Relaxed structures: F-43m ZnS(110) on Pnma SrCO3(001)

3 cells of ZnS(110) on 2 of SrCO3(001), with [001] along [010]; the film is strained by +3.8% and −4.9% in the plane and +1.5% along its normal. The learned potential PET-MAD placed the film on the substrate, for up to three pairs of terminations. DFT then relaxed up to 6 Å on each side of the interface, with the rest of the substrate held and the rest of the film rigid, and the same atoms of each slab alone.

The interface (20 C, 60 O, 30 S, 20 Sr and 30 Zn atoms), relaxed in r2SCAN+rVV10:
160
Lattice="5.1074 0 0 0 11.8284 0 0 0 53.76" pbc="T T F"
O 3.828 0.753 7.308
O 3.828 6.667 7.308
Sr 1.277 1.605 7.548
Sr 1.277 7.519 7.548
O 2.707 3.472 8.157
O 4.954 3.467 8.16
O 2.707 9.386 8.157
O 4.954 9.381 8.16
C 3.83 0.563 8.565
C 3.83 6.477 8.565
C 3.829 3.491 8.778
C 3.829 9.405 8.778
O 2.721 0.512 9.234
O 4.94 0.505 9.231
O 2.721 6.426 9.234
O 4.94 6.419 9.231
O 3.829 3.569 10.073
Sr 1.277 4.474 10.115
O 3.829 9.483 10.073
Sr 1.277 10.388 10.115
Sr 3.832 1.447 11.504
O 1.277 2.358 11.543
Sr 3.832 7.361 11.504
O 1.277 8.273 11.543
O 0.158 5.388 12.323
O 2.395 5.388 12.323
O 0.158 11.302 12.323
O 2.395 11.302 12.323
C 1.277 2.432 12.825
C 1.277 8.346 12.825
C 1.277 5.389 12.973
C 1.277 11.303 12.973
O 0.158 2.431 13.475
O 2.395 2.431 13.475
O 0.158 8.345 13.475
O 2.395 8.345 13.475
Sr 3.831 4.395 14.297
O 1.277 5.327 14.262
Sr 3.831 10.309 14.297
O 1.277 11.241 14.262
O 3.831 0.587 15.739
Sr 1.277 1.519 15.704
O 3.831 6.502 15.739
Sr 1.277 7.433 15.704
O 2.712 3.484 16.527
O 4.949 3.484 16.527
O 2.712 9.398 16.527
O 4.949 9.398 16.527
C 3.831 0.525 17.028
C 3.831 6.439 17.028
C 3.831 3.482 17.177
C 3.831 9.396 17.177
O 2.712 0.526 17.678
O 4.949 0.526 17.678
O 2.712 6.441 17.678
O 4.949 6.441 17.678
O 3.831 3.544 18.466
Sr 1.277 4.476 18.501
O 3.831 9.459 18.466
Sr 1.277 10.39 18.501
Sr 3.831 1.438 19.908
O 1.277 2.37 19.943
Sr 3.831 7.352 19.908
O 1.277 8.284 19.943
O 0.158 5.388 20.73
O 2.395 5.388 20.73
O 0.158 11.302 20.73
O 2.395 11.302 20.73
C 1.277 2.432 21.232
C 1.277 8.346 21.232
C 1.277 5.389 21.38
C 1.277 11.303 21.38
O 0.158 2.431 21.882
O 2.395 2.431 21.882
O 0.158 8.345 21.882
O 2.395 8.345 21.882
Sr 3.83 4.388 22.683
O 1.277 5.287 22.663
Sr 3.837 10.297 22.703
O 1.274 11.191 22.66
O 3.754 0.722 23.836
O 3.801 6.553 23.97
Sr 1.301 1.495 24.067
Sr 1.345 7.435 24.096
O 3.034 3.43 25.011
O 2.859 9.374 25.009
C 3.828 0.382 25.089
C 3.906 6.339 25.243
O 5.017 9.001 25.373
O 4.965 0.028 25.542
O 0.004 2.957 25.67
O 5.04 5.994 25.719
O 2.778 0.427 25.815
C 3.866 9.316 25.82
C 3.876 3.086 25.935
O 2.879 6.486 25.996
Sr 1.561 4.594 26.685
Sr 1.371 10.477 26.737
O 3.409 2.944 27.142
O 3.692 9.651 27.062
S 0.276 0.283 28.932
Zn 4.228 2.283 28.858
S 0.556 8.158 28.92
Zn 4.322 10.027 29.09
S 0.308 4.273 29.202
Zn 4.515 6.32 29.464
Zn 1.551 0.325 30.843
S 2.9 2.236 30.841
S 2.874 10.175 30.878
Zn 1.686 4.188 31.02
S 2.868 6.232 31.011
Zn 1.632 8.221 30.95
S 0.344 0.294 32.844
Zn 4.16 2.241 32.814
Zn 4.167 10.178 32.836
S 0.323 4.221 32.894
Zn 4.219 6.212 32.902
S 0.324 8.204 32.865
Zn 1.631 0.297 34.783
S 2.887 2.268 34.782
Zn 1.631 4.24 34.783
S 2.887 6.211 34.782
Zn 1.631 8.182 34.783
S 2.887 10.154 34.782
S 0.333 0.297 36.709
Zn 4.185 2.268 36.709
S 0.333 4.24 36.709
Zn 4.185 6.211 36.709
S 0.333 8.183 36.709
Zn 4.185 10.154 36.709
Zn 1.631 0.297 38.636
S 2.887 2.268 38.635
Zn 1.631 4.24 38.636
S 2.887 6.211 38.635
Zn 1.631 8.182 38.636
S 2.887 10.154 38.635
S 0.333 0.297 40.561
Zn 4.185 2.268 40.562
S 0.333 4.24 40.561
Zn 4.185 6.211 40.562
S 0.333 8.183 40.561
Zn 4.185 10.154 40.562
Zn 1.641 0.304 42.464
S 2.903 2.275 42.505
Zn 1.641 4.247 42.464
S 2.903 6.218 42.505
Zn 1.641 8.19 42.464
S 2.903 10.161 42.505
S 0.329 0.309 44.389
S 0.329 4.252 44.389
S 0.329 8.194 44.389
Zn 4.174 2.28 44.487
Zn 4.174 6.223 44.487
Zn 4.174 10.166 44.487
Zn 2.005 0.312 45.93
Zn 2.005 4.255 45.93
Zn 2.005 8.198 45.93
S 2.985 2.283 46.462
S 2.985 6.226 46.462
S 2.985 10.168 46.462

The strained slab of F-43m ZnS(110) alone (30 S and 30 Zn atoms), relaxed in r2SCAN+rVV10:
60
Lattice="5.1074 0 0 0 11.8284 0 0 0 30.72" pbc="T T F"
S 0.449 0.299 6.569
S 0.448 4.241 6.568
S 0.449 8.185 6.569
Zn 4.576 2.271 7.1
Zn 4.576 6.214 7.1
Zn 4.577 10.157 7.1
Zn 1.639 0.295 8.546
Zn 1.638 4.238 8.545
Zn 1.639 8.18 8.546
S 2.901 2.267 8.645
S 2.901 6.209 8.645
S 2.901 10.152 8.646
S 0.367 0.291 10.53
S 0.367 4.233 10.53
S 0.367 8.176 10.53
Zn 4.214 2.263 10.569
Zn 4.214 6.205 10.569
Zn 4.214 10.148 10.57
Zn 1.648 0.284 12.473
S 2.903 2.255 12.472
Zn 1.648 4.227 12.473
S 2.903 6.198 12.472
Zn 1.648 8.169 12.473
S 2.903 10.141 12.472
S 0.35 0.284 14.398
Zn 4.201 2.255 14.399
S 0.35 4.227 14.398
Zn 4.201 6.198 14.399
S 0.35 8.17 14.398
Zn 4.201 10.141 14.399
Zn 1.648 0.284 16.325
S 2.903 2.255 16.325
Zn 1.648 4.227 16.325
S 2.903 6.198 16.325
Zn 1.648 8.169 16.325
S 2.903 10.141 16.325
S 0.35 0.284 18.251
Zn 4.201 2.255 18.252
S 0.35 4.227 18.251
Zn 4.201 6.198 18.252
S 0.35 8.17 18.251
Zn 4.201 10.141 18.252
Zn 1.657 0.291 20.153
S 2.919 2.262 20.195
Zn 1.657 4.234 20.153
S 2.919 6.205 20.195
Zn 1.657 8.177 20.153
S 2.919 10.148 20.195
S 0.345 0.296 22.079
S 0.345 4.239 22.079
S 0.345 8.181 22.079
Zn 4.191 2.267 22.177
Zn 4.191 6.21 22.177
Zn 4.191 10.153 22.177
Zn 2.021 0.299 23.62
Zn 2.021 4.242 23.62
Zn 2.021 8.185 23.62
S 3.002 2.27 24.152
S 3.002 6.213 24.152
S 3.002 10.155 24.152
